Relaxed crystal structures

CsPd2AuS4 (Cmmm), relaxed in r2SCAN+rVV10:
{"group": "Cmmm", "cell": {"a": 5.997, "b": 10.93, "c": 6.614}, "sites": [["Cs", "2c", 0.5, 0, 0.5], ["Au", "2a", 0, 0, 0], ["Pd", "4e", 0.25, 0.25, 0], ["S", "8n", 0, 0.1644, 0.2332]]}

CsPd2AuS4 (C2/m), relaxed in r2SCAN+rVV10:
{"group": "C2/m", "cell": {"a": 11.178, "b": 5.982, "c": 6.487, "beta": 100.98}, "sites": [["Cs", "2a", 0, 0, 0], ["Pd", "4f", 0.25, 0.25, 0.5], ["Au", "2d", 0, 0.5, 0.5], ["S", "4i", 0.3114, 0, 0.2608], ["S", "4i", 0.3639, 0, 0.7391]]}
